Relaxed point defects in ScTaO4 (P2/c)

Each is one defect in a periodic cell, named by the atoms that it adds and removes. Nearby atoms may have rearranged, and its site needn't be the most stable one. Unless it was free, the lattice is the bulk crystal's, which may come from another functional.

O in place of one Ta atom (O65Sc16Ta15, charge +1, atomic moments summing to 3.4 μB), loosely relaxed in r2SCAN:
96
Lattice="9.6132 -5.6897 0.0154 -9.6132 -5.6897 -0.0154 0.2688 -5.6897 -10.2177" pbc="T T T"
O 1.486 -14.868 -9.926
O -3.179 -14.782 -9.933
O -3.21 -9.129 -9.903
O 1.609 -9.113 -9.896
O 1.393 -6.348 -9.768
O -3.39 -12.02 -9.745
O 6.128 -12.018 -9.675
O 1.738 -11.875 -9.626
Sc 5.045 -10.242 -9.005
Sc 0.228 -16.077 -8.915
Ta -2.147 -13.197 -8.941
O 2.637 -12.618 -8.936
Sc -4.575 -10.373 -8.928
Sc 0.237 -10.252 -8.858
Ta -2.202 -7.513 -8.94
Ta 2.629 -7.507 -8.927
O 3.551 -11.884 -8.259
O -0.845 -12.032 -8.198
O -5.722 -12.045 -8.138
O -0.952 -6.346 -8.14
O -1.191 -14.852 -8.018
O -1.173 -9.108 -7.977
O 3.663 -9.116 -7.959
O -5.859 -9.174 -7.945
O 1.52 -7.975 -7.342
O -3.283 -7.935 -7.333
O 6.356 -7.933 -7.34
O -3.462 -10.748 -7.175
O 6.046 -10.734 -7.213
O 1.373 -5.146 -7.222
O 1.298 -10.714 -7.133
O 1.355 -13.83 -6.905
Ta -6.955 -9.604 -6.522
Sc 0.103 -12.344 -6.355
Ta 7.338 -9.579 -6.4
Ta -2.264 -9.535 -6.369
Ta 2.579 -9.546 -6.365
Sc -4.685 -6.751 -6.413
Sc 0.167 -6.699 -6.402
Sc 4.978 -6.704 -6.36
O 3.812 -10.773 -5.609
O -1.021 -10.718 -5.576
O -1.007 -5.045 -5.597
O -5.79 -10.791 -5.549
O -5.98 -7.977 -5.431
O 8.362 -7.962 -5.441
O -1.198 -7.934 -5.431
O 3.59 -7.946 -5.41
O -8.115 -9.154 -4.801
O 6.265 -9.164 -4.783
O -3.317 -9.123 -4.768
O 1.521 -9.148 -4.715
O -3.548 -6.37 -4.694
O 1.252 -12.032 -4.62
O 6.063 -6.354 -4.604
O 1.24 -6.35 -4.61
Sc -4.718 -10.351 -3.869
Ta -7.107 -7.527 -3.866
Sc 4.958 -10.451 -3.846
Sc 0.092 -10.391 -3.839
Ta -2.282 -7.512 -3.837
Ta 2.509 -7.487 -3.829
Ta 7.304 -7.545 -3.83
Sc 0.095 -4.682 -3.839
O -1.068 -12.053 -3.052
O -5.848 -6.361 -3.05
O -1.028 -6.353 -2.995
O 3.778 -6.354 -3.022
O 3.489 -9.213 -2.908
O -6.093 -9.143 -2.897
O -1.24 -9.108 -2.89
O -1.268 -3.468 -2.868
O 6.247 -7.957 -2.206
O -3.377 -7.91 -2.246
O 1.479 -7.94 -2.156
O 1.416 -2.266 -2.236
O 1.148 -10.799 -2.124
O -3.599 -5.049 -2.077
O 6.047 -4.998 -2.106
O 1.205 -5.068 -2.049
Ta -2.319 -9.518 -1.295
Sc -4.766 -6.704 -1.273
Sc 0.063 -6.709 -1.264
Sc 4.977 -6.581 -1.318
Ta -2.341 -3.881 -1.261
Ta 2.434 -3.845 -1.278
Sc 0.013 -1.042 -1.292
Ta 2.261 -9.637 -1.139
O 3.679 -8.175 -0.841
O -1.146 -10.748 -0.487
O -5.965 -5.053 -0.451
O 3.721 -5.024 -0.516
O -1.048 -5.031 -0.44
O -1.323 -7.914 -0.34
O -1.366 -2.25 -0.31
O 3.477 -2.257 -0.293

O in place of one Ta atom (O65Sc16Ta15, charge -1, atomic moments summing to 1.7 μB), loosely relaxed in r2SCAN:
96
Lattice="9.6132 -5.6897 0.0154 -9.6132 -5.6897 -0.0154 0.2688 -5.6897 -10.2177" pbc="T T T"
O 1.473 -14.863 -9.985
O -3.199 -14.783 -9.923
O -3.138 -9.157 -9.885
O 1.606 -9.113 -9.904
O -3.405 -12.016 -9.735
O 6.141 -12.024 -9.668
O 1.383 -6.342 -9.734
O 1.715 -11.873 -9.621
Sc -4.611 -10.31 -8.98
Sc 5.042 -10.273 -9.014
Ta -2.167 -7.505 -8.962
Sc 0.266 -16.025 -8.924
Ta -2.162 -13.196 -8.942
O 2.608 -12.613 -8.923
Sc 0.223 -10.254 -8.882
Ta 2.644 -7.497 -8.95
O 3.528 -11.88 -8.254
O -0.869 -12.023 -8.191
O -5.723 -12.026 -8.148
O -0.936 -6.34 -8.14
O -1.2 -14.848 -8.015
O -1.151 -9.097 -7.962
O 3.66 -9.12 -8.005
O -5.858 -9.164 -7.888
O 1.523 -7.965 -7.382
O -3.275 -7.92 -7.343
O 6.346 -7.928 -7.335
O -3.476 -10.72 -7.198
O 1.282 -10.72 -7.167
O 6.041 -10.728 -7.207
O 1.37 -5.119 -7.195
O 1.343 -13.804 -6.995
Ta -6.96 -9.599 -6.467
Ta 7.334 -9.575 -6.391
Ta -2.275 -9.527 -6.366
Ta 2.566 -9.542 -6.401
Sc -4.688 -6.752 -6.411
Sc 0.183 -6.713 -6.392
Sc 4.978 -6.68 -6.378
Sc 0.082 -12.308 -6.341
O 3.793 -10.769 -5.634
O -1.023 -10.695 -5.565
O -1.011 -5.047 -5.601
O -5.783 -10.782 -5.534
O 3.589 -7.946 -5.482
O -6.01 -7.957 -5.431
O -1.239 -7.912 -5.433
O 8.359 -7.949 -5.447
O 6.265 -9.166 -4.777
O -8.134 -9.149 -4.792
O -3.348 -9.137 -4.766
O 1.441 -9.121 -4.846
O -3.577 -6.372 -4.689
O 1.25 -12.026 -4.626
O 1.247 -6.376 -4.624
O 6.067 -6.365 -4.607
Ta -7.13 -7.531 -3.855
Sc -4.717 -10.401 -3.813
Sc 0.153 -10.35 -3.78
Sc 4.863 -10.393 -3.826
Ta 2.538 -7.57 -3.831
Ta -2.32 -7.51 -3.83
Ta 7.313 -7.546 -3.813
Sc 0.122 -4.731 -3.849
O -1.055 -12.045 -3.056
O -5.846 -6.385 -3.057
O 3.447 -9.207 -3.017
O -1.05 -6.367 -2.992
O 3.762 -6.377 -3.03
O -6.107 -9.159 -2.904
O -1.289 -9.127 -2.897
O -1.261 -3.484 -2.898
O 1.39 -7.938 -2.259
O 6.251 -7.964 -2.204
O -3.406 -7.923 -2.236
O 1.41 -2.259 -2.225
O 1.194 -10.733 -2.1
O -3.599 -5.039 -2.082
O 6.017 -5.039 -2.061
O 1.191 -5.076 -2.045
Ta -2.359 -9.545 -1.3
Sc 0.075 -6.754 -1.267
Sc -4.788 -6.679 -1.268
Ta -2.329 -3.878 -1.277
Ta 2.424 -3.857 -1.283
Sc 0.072 -0.936 -1.299
Sc 4.831 -6.739 -1.245
Ta 2.448 -9.448 -1.133
O 3.617 -8.083 -0.553
O -1.153 -10.726 -0.467
O -5.966 -5.111 -0.471
O -1.042 -5.04 -0.457
O 3.702 -5.026 -0.509
O -1.349 -7.908 -0.339
O 3.475 -2.27 -0.317
O -1.337 -2.227 -0.336

O in place of one Ta atom (O65Sc16Ta15, charge -3), loosely relaxed in r2SCAN:
96
Lattice="9.6132 -5.6897 0.0154 -9.6132 -5.6897 -0.0154 0.2688 -5.6897 -10.2177" pbc="T T T"
O 1.476 -14.849 -10.022
O -3.207 -14.795 -9.926
O -3.133 -9.161 -9.886
O 1.596 -9.069 -9.89
O -3.417 -12.021 -9.742
O 6.186 -12.025 -9.698
O 1.662 -11.754 -9.7
O 1.382 -6.308 -9.73
Sc -4.621 -10.294 -8.967
Sc 5.008 -10.325 -8.988
Ta -2.158 -7.515 -8.954
Sc 0.278 -15.98 -8.915
Ta -2.19 -13.207 -8.941
Sc 0.257 -10.307 -8.902
Ta 2.633 -7.477 -8.938
O 2.548 -12.556 -8.841
O -5.721 -12.009 -8.162
O -0.902 -12.031 -8.197
O 3.658 -11.803 -8.216
O -0.931 -6.332 -8.15
O -1.223 -14.854 -8.012
O -1.141 -9.104 -7.964
O 3.665 -9.082 -8.001
O -5.849 -9.183 -7.876
O 1.521 -7.964 -7.375
O -3.274 -7.912 -7.351
O 6.334 -7.915 -7.316
O -3.468 -10.714 -7.207
O 1.282 -10.723 -7.157
O 6.045 -10.726 -7.194
O 1.363 -5.149 -7.2
O 1.284 -13.865 -7.028
Ta -7.082 -9.477 -6.504
Sc -4.763 -6.75 -6.496
Sc 0.159 -12.411 -6.417
Ta 2.577 -9.565 -6.42
Ta 7.325 -9.568 -6.378
Ta -2.252 -9.537 -6.366
Sc 0.182 -6.709 -6.406
Sc 4.934 -6.615 -6.367
O 3.797 -10.756 -5.601
O -1.023 -10.72 -5.579
O -1.012 -5.043 -5.6
O -5.807 -10.745 -5.546
O 3.587 -7.943 -5.493
O 8.354 -7.954 -5.44
O -6.028 -7.934 -5.425
O -1.228 -7.918 -5.439
O 1.45 -9.143 -4.859
O 6.261 -9.174 -4.76
O -3.335 -9.146 -4.769
O -3.575 -6.388 -4.698
O 1.238 -12.073 -4.628
O 1.234 -6.409 -4.632
O 6.059 -6.363 -4.608
O 1.559 -3.548 -4.602
Sc -4.761 -10.378 -3.855
Sc 0.148 -10.376 -3.818
Sc 4.865 -10.437 -3.826
Ta -7.155 -7.577 -3.836
Ta 2.539 -7.58 -3.847
Ta -2.309 -7.505 -3.834
Ta 7.31 -7.542 -3.822
Sc 0.132 -4.753 -3.831
O -1.058 -12.052 -3.049
O 3.444 -9.229 -3.043
O -5.849 -6.407 -3.047
O -1.037 -6.39 -2.973
O 3.759 -6.384 -3.039
O -1.287 -9.148 -2.908
O -1.263 -3.485 -2.904
O -6.061 -9.136 -2.824
O 1.4 -7.936 -2.268
O 6.254 -7.956 -2.205
O -3.389 -7.915 -2.232
O 1.413 -2.246 -2.173
O 1.19 -10.736 -2.124
O 1.202 -5.065 -2.05
O -3.602 -5.043 -2.075
O 6.023 -5.029 -2.085
Ta -2.364 -9.538 -1.304
Sc -4.801 -6.699 -1.271
Sc 4.841 -6.717 -1.253
Ta -2.329 -3.874 -1.283
Sc 0.071 -0.918 -1.288
Ta 2.46 -9.452 -1.16
Sc 0.152 -6.755 -1.176
Ta 2.425 -3.864 -1.248
O 3.66 -8.111 -0.611
O -1.145 -10.712 -0.464
O -5.97 -5.117 -0.476
O -1.048 -5.034 -0.47
O 3.732 -5.015 -0.52
O -1.346 -7.909 -0.329
O 3.471 -2.259 -0.29
O -1.332 -2.23 -0.34

O in place of one Ta atom (O65Sc16Ta15, charge -5), loosely relaxed in r2SCAN:
96
Lattice="9.6132 -5.6897 0.0154 -9.6132 -5.6897 -0.0154 0.2688 -5.6897 -10.2177" pbc="T T T"
O 1.562 -15.026 -9.963
O 1.654 -11.201 -9.991
O -3.178 -14.82 -9.881
O 1.681 -12.669 -9.923
O -3.131 -9.16 -9.857
O 1.49 -8.944 -9.87
O -3.426 -12.044 -9.736
O 6.231 -12.04 -9.725
O 1.373 -6.304 -9.693
Ta -2.177 -13.228 -8.962
Sc -4.617 -10.318 -8.988
Sc 0.267 -16.014 -8.888
Sc 4.961 -10.494 -8.86
Sc 0.19 -10.315 -8.891
Ta -2.156 -7.52 -8.931
Ta 2.626 -7.477 -8.923
O -5.705 -12.014 -8.155
O -0.892 -12.027 -8.197
O -0.914 -6.339 -8.14
O -1.167 -14.811 -7.988
O 3.945 -11.842 -7.985
O 3.658 -9.085 -8.007
O -5.811 -9.22 -7.878
O -1.131 -9.089 -7.937
O 1.545 -7.951 -7.338
O -3.24 -7.922 -7.33
O 6.364 -7.891 -7.294
O -3.453 -10.715 -7.208
O 1.295 -10.729 -7.179
O 1.361 -5.112 -7.168
O 1.391 -13.769 -7.08
O 6.174 -10.716 -7.13
Ta -7.055 -9.432 -6.516
Sc -4.745 -6.732 -6.467
Sc 0.203 -12.396 -6.408
Ta 2.617 -9.607 -6.43
Ta 7.364 -9.517 -6.358
Sc 0.194 -6.715 -6.392
Sc 4.934 -6.608 -6.355
Ta -2.254 -9.538 -6.348
O -1 -10.712 -5.566
O -0.982 -5.03 -5.626
O -5.808 -10.75 -5.543
O 3.808 -10.735 -5.513
O 3.6 -7.953 -5.499
O -6.004 -7.99 -5.355
O -1.222 -7.921 -5.428
O 8.406 -7.918 -5.398
O 1.468 -9.168 -4.873
O -3.346 -9.155 -4.765
O 6.286 -9.148 -4.735
O 1.257 -12.092 -4.6
O -3.538 -6.36 -4.618
O 1.238 -6.425 -4.643
O 6.069 -6.342 -4.606
O 1.527 -3.529 -4.646
Sc 0.111 -4.718 -3.875
Sc -4.81 -10.351 -3.829
Sc 0.178 -10.376 -3.786
Sc 4.893 -10.439 -3.794
Ta -7.153 -7.63 -3.781
Ta 2.53 -7.605 -3.85
Ta -2.3 -7.522 -3.812
Ta 7.316 -7.511 -3.808
O -1.046 -12.041 -3.017
O 3.471 -9.233 -3.045
O -5.844 -6.436 -3.028
O -1.059 -6.361 -3.029
O 3.757 -6.403 -3.04
O -1.282 -9.162 -2.888
O -1.279 -3.472 -2.897
O -6.128 -9.194 -2.767
O 1.392 -7.999 -2.299
O -3.4 -7.932 -2.214
O 6.244 -7.925 -2.206
O 1.218 -5.06 -2.22
O 1.218 -10.771 -2.109
O 6.03 -5.029 -2.098
O 1.382 -2.295 -2.147
O -3.627 -5.036 -2.036
Ta -2.373 -9.546 -1.268
Sc -4.831 -6.746 -1.255
Ta -2.365 -3.844 -1.284
Sc 0.095 -0.94 -1.259
Ta 2.478 -9.441 -1.153
Sc 4.83 -6.696 -1.242
Sc 0.155 -6.641 -1.195
Ta 2.332 -3.98 -1.12
O 3.733 -8.164 -0.589
O -1.138 -10.72 -0.453
O -5.963 -5.15 -0.491
O -1.146 -5.026 -0.47
O 3.796 -5.013 -0.52
O -1.35 -7.908 -0.346
O 3.426 -2.29 -0.286
O -1.344 -2.225 -0.334

O in place of one Ta atom (O65Sc16Ta15, charge -7), loosely relaxed in r2SCAN:
96
Lattice="9.6132 -5.6897 0.0154 -9.6132 -5.6897 -0.0154 0.2688 -5.6897 -10.2177" pbc="T T T"
O 1.582 -11.378 -10.163
O -3.231 -14.794 -9.868
O -3.221 -9.117 -9.89
O 1.476 -8.948 -9.785
O -3.515 -11.984 -9.654
O 6.155 -12.046 -9.669
O 1.327 -6.272 -9.697
O -6.994 -9.801 -9.313
Sc 0.585 -15.705 -8.978
Ta -2.243 -13.167 -8.957
Sc 0.274 -10.421 -8.98
Sc -4.919 -10.139 -9.007
Sc 4.999 -10.42 -8.879
Ta -2.125 -7.494 -8.918
Ta 2.614 -7.426 -8.928
O -0.885 -12.053 -8.199
O -0.89 -6.327 -8.168
O -5.76 -11.906 -8.141
O 3.778 -8.952 -8.068
O -1.147 -14.79 -8.032
O -1.141 -9.126 -8.027
O 3.704 -11.418 -7.713
O -5.545 -8.783 -7.507
O 1.614 -7.966 -7.33
O 6.355 -7.887 -7.281
O -3.143 -7.837 -7.274
O 1.395 -13.736 -7.158
O -3.478 -10.668 -7.217
O 1.248 -10.713 -7.183
O 6.184 -10.72 -7.167
O 1.386 -5.047 -7.126
Ta 2.789 -9.774 -6.579
Ta -7.038 -9.354 -6.459
Sc -4.822 -6.84 -6.459
Sc 0.244 -6.691 -6.452
Sc 0.206 -12.373 -6.386
Ta -2.225 -9.533 -6.403
Ta 7.397 -9.53 -6.41
Sc 4.946 -6.572 -6.386
O -5.82 -10.741 -5.554
O -0.983 -10.7 -5.569
O 3.705 -8.038 -5.561
O -0.98 -5.047 -5.646
O -1.198 -13.606 -5.438
O 3.833 -10.793 -5.378
O -1.171 -7.937 -5.434
O -6.028 -7.978 -5.205
O 1.608 -9.27 -4.922
O -3.326 -9.172 -4.795
O 6.325 -9.181 -4.756
O 1.28 -6.458 -4.694
O -3.56 -6.402 -4.674
O 1.494 -3.503 -4.686
O 6.077 -6.352 -4.622
O 1.232 -12.111 -4.548
Ta 2.601 -7.665 -3.951
Ta -2.312 -7.537 -3.854
Sc 0.094 -4.761 -3.884
Sc -4.836 -10.315 -3.827
Sc 0.25 -10.32 -3.802
Ta 7.322 -7.531 -3.824
Sc 4.897 -10.414 -3.742
Ta -7.194 -7.639 -3.649
O 3.787 -6.405 -3.099
O -1.062 -12.031 -3.027
O 3.514 -9.189 -2.951
O -5.877 -6.448 -2.985
O -1.055 -6.4 -3.037
O -1.278 -9.161 -2.88
O -1.292 -3.477 -2.904
O 3.393 -3.561 -2.722
O 1.413 -7.98 -2.443
O -3.464 -7.957 -2.295
O 1.189 -5.093 -2.278
O 6.212 -7.928 -2.236
O -3.538 -5.092 -2.077
O 6.008 -5.001 -2.082
O 1.292 -2.328 -2.071
O 1.201 -10.705 -2.029
Ta -2.386 -9.493 -1.27
Sc 4.837 -6.654 -1.279
Ta -2.391 -3.842 -1.258
Sc 0.181 -6.822 -1.21
Sc -4.831 -6.7 -1.215
Sc 0.033 -0.869 -1.24
Ta 2.383 -9.311 -1.021
Ta 2.209 -4.089 -1.041
O -5.808 -5.029 -0.698
O 3.558 -7.917 -0.571
O -1.169 -5.011 -0.479
O 3.776 -4.99 -0.467
O -1.138 -10.621 -0.428
O -1.594 -7.748 -0.439
O -1.38 -2.179 -0.364
O 3.365 -2.247 -0.3
O 0.718 -8.572 -0.202

O in place of one Ta atom (O65Sc16Ta15, charge +2, atomic moments summing to 0.9 μB), loosely relaxed in r2SCAN:
96
Lattice="9.6132 -5.6897 0.0154 -9.6132 -5.6897 -0.0154 0.2688 -5.6897 -10.2177" pbc="T T T"
O 1.483 -14.881 -9.909
O -3.148 -14.78 -9.919
O -3.222 -9.121 -9.907
O 1.621 -9.133 -9.891
O -3.387 -12.026 -9.768
O 1.391 -6.354 -9.755
O 6.105 -12.012 -9.65
O 1.776 -11.929 -9.61
Ta -2.141 -13.182 -8.957
Sc 5.072 -10.206 -9.004
Sc 0.206 -16.087 -8.934
O 2.617 -12.658 -8.897
Sc -4.577 -10.39 -8.94
Sc 0.206 -10.215 -8.865
Ta -2.211 -7.509 -8.939
Ta 2.63 -7.521 -8.927
O 3.516 -11.928 -8.258
O -0.829 -12.009 -8.222
O -5.728 -12.058 -8.13
O -0.965 -6.338 -8.132
O -1.12 -14.801 -7.982
O -1.187 -9.096 -7.97
O 3.662 -9.13 -7.956
O -5.841 -9.222 -7.924
O 6.372 -7.937 -7.36
O 1.52 -7.953 -7.33
O -3.292 -7.938 -7.329
O -3.453 -10.766 -7.18
O 1.309 -10.714 -7.158
O 6.063 -10.726 -7.22
O 1.315 -5.03 -7.193
O 1.487 -13.676 -7.081
Ta -6.924 -9.617 -6.48
Sc 0.052 -12.317 -6.363
Ta 7.357 -9.573 -6.398
Ta -2.287 -9.535 -6.368
Ta 2.584 -9.536 -6.358
Sc -4.644 -6.728 -6.392
Sc 0.148 -6.684 -6.39
Sc 4.993 -6.726 -6.365
O 3.824 -10.766 -5.631
O -1.022 -10.709 -5.58
O -1.011 -5.045 -5.582
O -5.77 -10.798 -5.547
O -6.089 -7.919 -5.538
O 8.384 -7.965 -5.433
O -1.205 -7.936 -5.429
O 3.585 -7.94 -5.413
O 6.273 -9.159 -4.794
O -3.35 -9.113 -4.775
O 1.529 -9.16 -4.699
O -3.547 -6.365 -4.693
O 1.555 -3.508 -4.718
O 1.218 -12.057 -4.644
O 1.239 -6.36 -4.61
O 6.074 -6.356 -4.606
Sc 4.957 -10.453 -3.854
Ta -7.16 -7.547 -3.861
Sc -4.706 -10.378 -3.841
Sc 0.094 -10.402 -3.836
Ta 7.306 -7.551 -3.821
Ta -2.281 -7.515 -3.836
Ta 2.51 -7.491 -3.822
Sc 0.122 -4.662 -3.837
O -5.852 -6.388 -3.09
O -1.071 -12.051 -3.046
O 3.783 -6.365 -3.013
O -1.032 -6.347 -3.007
O 3.467 -9.241 -2.931
O -6.066 -9.134 -2.886
O -1.238 -9.108 -2.896
O -1.268 -3.466 -2.861
O 6.243 -7.96 -2.206
O -3.371 -7.916 -2.245
O 1.41 -2.269 -2.22
O 1.147 -10.803 -2.118
O 1.492 -7.933 -2.136
O -3.604 -5.054 -2.09
O 6.035 -5.005 -2.079
O 1.21 -5.076 -2.03
Ta -2.313 -9.518 -1.302
Sc -4.785 -6.704 -1.302
Sc 0.034 -6.706 -1.305
Sc 4.969 -6.601 -1.3
Ta -2.352 -3.886 -1.262
Ta 2.448 -3.849 -1.279
Sc 0.004 -1.046 -1.284
Ta 2.257 -9.634 -1.129
O 3.648 -8.16 -0.83
O -1.155 -10.762 -0.493
O -5.963 -5.056 -0.461
O 3.701 -5.048 -0.476
O -1.055 -5.034 -0.442
O -1.311 -7.924 -0.344
O -1.366 -2.259 -0.295
O 3.49 -2.272 -0.288

O in place of one Ta atom (O65Sc16Ta15, charge -2, atomic moments summing to 0.9 μB), loosely relaxed in r2SCAN:
96
Lattice="9.6132 -5.6897 0.0154 -9.6132 -5.6897 -0.0154 0.2688 -5.6897 -10.2177" pbc="T T T"
O 1.485 -14.859 -10.001
O -3.205 -14.79 -9.924
O -3.132 -9.155 -9.885
O 1.608 -9.121 -9.881
O -3.411 -12.019 -9.746
O 6.142 -12.026 -9.675
O 1.376 -6.335 -9.726
O 1.724 -11.878 -9.632
Sc -4.614 -10.308 -8.974
Sc 5.04 -10.277 -8.999
Ta -2.166 -7.503 -8.957
Sc 0.267 -15.997 -8.918
Ta -2.183 -13.194 -8.937
O 2.63 -12.627 -8.935
Sc 0.223 -10.277 -8.879
Ta 2.632 -7.495 -8.938
O -5.723 -12.026 -8.166
O -0.878 -12.027 -8.203
O 3.547 -11.881 -8.246
O -0.939 -6.328 -8.147
O -1.216 -14.844 -8.008
O -1.143 -9.099 -7.969
O 3.655 -9.122 -7.998
O -5.834 -9.171 -7.893
O 1.519 -7.961 -7.37
O -3.264 -7.912 -7.345
O 6.333 -7.917 -7.324
O -3.46 -10.719 -7.21
O 1.286 -10.72 -7.168
O 6.037 -10.728 -7.2
O 1.348 -5.11 -7.196
O 1.367 -13.778 -7.08
Ta -7.066 -9.458 -6.522
Sc 0.159 -12.408 -6.4
Ta 7.322 -9.568 -6.378
Ta -2.249 -9.544 -6.366
Ta 2.566 -9.548 -6.398
Sc -4.688 -6.762 -6.413
Sc 0.183 -6.692 -6.401
Sc 4.932 -6.616 -6.371
O 3.799 -10.769 -5.636
O -5.803 -10.737 -5.563
O -1.012 -10.716 -5.582
O -1.014 -5.036 -5.597
O 3.581 -7.94 -5.487
O 8.357 -7.956 -5.44
O -6.011 -7.935 -5.416
O -1.227 -7.915 -5.439
O 6.257 -9.17 -4.764
O -3.333 -9.14 -4.773
O 1.442 -9.137 -4.843
O -3.569 -6.378 -4.69
O 1.243 -12.061 -4.625
O 1.227 -6.399 -4.622
O 6.057 -6.36 -4.61
O 1.55 -3.521 -4.627
Sc -4.766 -10.383 -3.867
Sc 0.149 -10.382 -3.808
Sc 4.858 -10.416 -3.822
Ta -7.148 -7.569 -3.837
Ta 2.532 -7.57 -3.839
Ta -2.308 -7.518 -3.837
Ta 7.304 -7.541 -3.821
Sc 0.14 -4.728 -3.838
O -5.843 -6.399 -3.054
O -1.061 -12.049 -3.049
O 3.447 -9.21 -3.032
O -1.046 -6.379 -2.984
O 3.753 -6.372 -3.034
O -1.284 -9.141 -2.902
O -1.262 -3.481 -2.896
O -6.06 -9.138 -2.833
O 1.393 -7.936 -2.262
O 6.251 -7.957 -2.203
O -3.39 -7.916 -2.236
O 1.415 -2.249 -2.174
O 1.186 -10.736 -2.112
O -3.602 -5.037 -2.078
O 6.009 -5.028 -2.078
O 1.198 -5.079 -2.023
Ta -2.369 -9.546 -1.308
Sc 0.073 -6.762 -1.261
Sc -4.799 -6.692 -1.275
Sc 4.835 -6.718 -1.259
Ta -2.326 -3.878 -1.282
Ta 2.43 -3.857 -1.263
Sc 0.066 -0.925 -1.288
Ta 2.449 -9.457 -1.153
O 3.625 -8.086 -0.577
O -1.157 -10.719 -0.464
O -5.964 -5.109 -0.479
O -1.041 -5.039 -0.46
O 3.709 -5.029 -0.491
O -1.353 -7.912 -0.33
O 3.476 -2.27 -0.29
O -1.337 -2.226 -0.336

O in place of one Ta atom (O65Sc16Ta15, charge -4, atomic moments summing to 0.9 μB), loosely relaxed in r2SCAN:
96
Lattice="9.6132 -5.6897 0.0154 -9.6132 -5.6897 -0.0154 0.2688 -5.6897 -10.2177" pbc="T T T"
O 1.572 -15.182 -9.97
O -3.181 -14.81 -9.889
O -3.147 -9.14 -9.876
O 1.616 -9.114 -9.879
O 1.508 -11.608 -9.79
O 1.682 -12.924 -9.731
O -3.409 -12.032 -9.735
O 6.218 -12.032 -9.735
O 1.339 -6.411 -9.712
Sc -4.611 -10.317 -8.975
Sc 0.238 -16.081 -8.88
Ta -2.178 -13.223 -8.949
Sc 4.954 -10.478 -8.873
Sc 0.181 -10.24 -8.89
Ta -2.169 -7.51 -8.937
Ta 2.637 -7.508 -8.922
O -5.721 -12.014 -8.173
O -0.882 -12.016 -8.218
O -0.927 -6.354 -8.11
O -1.166 -14.821 -7.992
O 3.933 -11.829 -8.003
O 3.677 -9.072 -7.981
O -5.83 -9.202 -7.901
O -1.154 -9.098 -7.943
O 1.525 -7.965 -7.356
O -3.244 -7.918 -7.337
O 6.375 -7.882 -7.292
O -3.463 -10.71 -7.205
O 1.278 -10.698 -7.178
O 1.357 -5.119 -7.168
O 1.371 -13.769 -7.087
O 6.174 -10.704 -7.14
Ta -7.062 -9.426 -6.533
Sc -4.74 -6.701 -6.484
Sc 0.181 -12.375 -6.431
Ta 2.607 -9.593 -6.418
Ta 7.383 -9.525 -6.355
Sc 0.208 -6.708 -6.366
Sc 4.925 -6.612 -6.371
Ta -2.27 -9.529 -6.345
O -5.8 -10.736 -5.56
O -1.014 -10.703 -5.578
O -0.964 -5.015 -5.587
O 3.808 -10.72 -5.514
O 3.585 -7.931 -5.494
O -1.214 -13.595 -5.425
O -6.019 -7.948 -5.403
O -1.216 -7.917 -5.419
O 1.464 -9.144 -4.861
O -3.341 -9.136 -4.755
O 6.293 -9.141 -4.74
O 1.253 -12.047 -4.643
O 1.239 -6.403 -4.604
O -3.522 -6.349 -4.622
O 6.06 -6.341 -4.615
O 1.55 -3.51 -4.621
Sc -4.777 -10.378 -3.865
Sc 0.148 -10.354 -3.813
Sc 4.911 -10.423 -3.803
Ta -7.144 -7.556 -3.845
Ta 2.533 -7.598 -3.837
Ta -2.29 -7.506 -3.811
Ta 7.309 -7.512 -3.819
Sc 0.145 -4.711 -3.834
O -1.058 -12.027 -3.043
O 3.486 -9.212 -3.036
O -5.831 -6.406 -3.04
O -1.034 -6.36 -2.987
O 3.751 -6.384 -3.037
O -1.289 -9.157 -2.885
O -1.263 -3.452 -2.893
O -6.047 -9.125 -2.827
O 1.388 -7.975 -2.269
O 1.213 -10.767 -2.153
O -3.377 -7.916 -2.208
O 6.242 -7.922 -2.202
O 1.412 -2.241 -2.183
O -3.598 -5.031 -2.051
O 1.219 -5.037 -2.086
O 5.997 -5.02 -2.078
Ta -2.383 -9.551 -1.272
Sc -4.788 -6.712 -1.27
Ta -2.343 -3.838 -1.285
Ta 2.443 -3.848 -1.258
Sc 0.072 -0.924 -1.295
Ta 2.472 -9.491 -1.171
Sc 0.122 -6.69 -1.212
Sc 4.803 -6.71 -1.241
O 3.586 -8.082 -0.567
O -1.156 -10.739 -0.461
O -5.909 -5.115 -0.508
O -1.109 -5.008 -0.472
O 3.697 -5.034 -0.505
O -1.325 -7.916 -0.331
O 3.462 -2.25 -0.302
O -1.319 -2.238 -0.315
